Relaxed structures from a DFT study of these cases:
- a 2-atom Ag cluster on Si(111), with one CH3 on each top Si atom
- a single Ag adatom on Si(111), with one CH3 on each top Si atom
- a 3-atom Ag cluster on Si(111), with one CH3 on each top Si atom
- a 4-atom Ag cluster on Si(111), with one CH3 on each top Si atom
- a 5-atom Ag cluster on Si(111), with one CH3 on each top Si atom
- a 6-atom Ag cluster on Si(111), with one CH3 on each top Si atom

They can include metastable forms and reference structures, such as a clean host or a free molecule. Learned potentials proposed many of the starting structures, and made any amorphous part.

A slab (Ag6C9H36Si54), relaxed in rev-vdW-DF2 with the first 27 atoms held:
105
Lattice="11.531 0 0 -5.7655 9.9861 0 0 0 29.4" pbc="T T F"
H 1.919 1.111 2
H 5.762 1.111 2
H 9.606 1.111 2
H -0.003 4.44 2
H 3.841 4.44 2
H 7.684 4.44 2
H -1.925 7.769 2
H 1.919 7.769 2
H 5.762 7.769 2
Si 1.919 1.111 3.496
Si 5.762 1.111 3.496
Si 9.606 1.111 3.496
Si -0.003 4.44 3.496
Si 3.841 4.44 3.496
Si 7.684 4.44 3.496
Si -1.925 7.769 3.496
Si 1.919 7.769 3.496
Si 5.762 7.769 3.496
Si 3.841 0.002 4.28
Si 7.684 0.002 4.28
Si 11.528 0.002 4.28
Si 1.919 3.33 4.28
Si 5.762 3.33 4.28
Si 9.606 3.33 4.28
Si -0.003 6.659 4.28
Si 3.841 6.659 4.28
Si 7.684 6.659 4.28
Si -0.002 0.002 6.636
Si 3.84 0.001 6.635
Si 7.684 0.002 6.636
Si 1.918 3.328 6.636
Si 5.762 3.33 6.637
Si 9.606 3.33 6.637
Si -0.004 6.658 6.637
Si 3.841 6.658 6.636
Si 7.685 6.659 6.637
Si -0.003 2.22 7.431
Si 3.84 2.219 7.429
Si 7.684 2.221 7.431
Si -1.925 5.549 7.431
Si 1.919 5.547 7.425
Si 5.763 5.549 7.428
Si -3.846 8.879 7.429
Si -0.004 8.878 7.427
Si 3.842 8.879 7.424
Si -0.002 2.219 9.79
Si 3.842 2.216 9.786
Si 7.685 2.22 9.788
Si -1.926 5.548 9.789
Si 1.92 5.547 9.78
Si 5.766 5.548 9.785
Si -3.845 8.88 9.787
Si -0.002 8.878 9.783
Si 3.844 8.88 9.779
Si 1.92 1.111 10.589
Si 5.764 1.109 10.583
Si 9.606 1.11 10.582
Si -0.002 4.44 10.579
Si 3.842 4.437 10.572
Si 7.684 4.438 10.588
Si -1.924 7.769 10.58
Si 1.923 7.768 10.565
Si 5.764 7.769 10.576
C 1.919 1.11 12.505
C 5.757 1.108 12.499
C 9.587 1.099 12.497
C 0.001 4.444 12.5
C 3.842 4.434 12.491
C 7.68 4.44 12.505
C -1.927 7.771 12.498
C 1.918 7.757 12.471
C 5.755 7.768 12.493
H 1.277 0.308 12.899
H 5.131 0.294 12.893
H 8.943 0.29 12.873
H 10.592 0.943 12.915
H 2.933 0.956 12.901
H 6.773 0.965 12.899
H 9.201 2.049 12.895
H 1.545 2.066 12.9
H 5.368 2.057 12.895
H -0.637 3.643 12.901
H 3.212 3.624 12.884
H 7.048 3.631 12.899
H 1.02 4.296 12.888
H 4.86 4.298 12.884
H 8.695 4.298 12.903
H -0.375 5.406 12.885
H 3.45 5.389 12.877
H 7.294 5.392 12.898
H -2.557 6.963 12.897
H 1.261 6.965 12.86
H 5.113 6.963 12.881
H -0.908 7.628 12.891
H 2.923 7.579 12.882
H 6.765 7.622 12.902
H -2.31 8.725 12.888
H 1.561 8.712 12.882
H 5.366 8.723 12.88
Ag 0.663 5.687 15.538
Ag 7.767 0.036 15.641
Ag 3.476 5.698 15.586
Ag -0.26 8.342 15.614
Ag 4.284 8.398 15.592
Ag 2.029 7.603 16.799
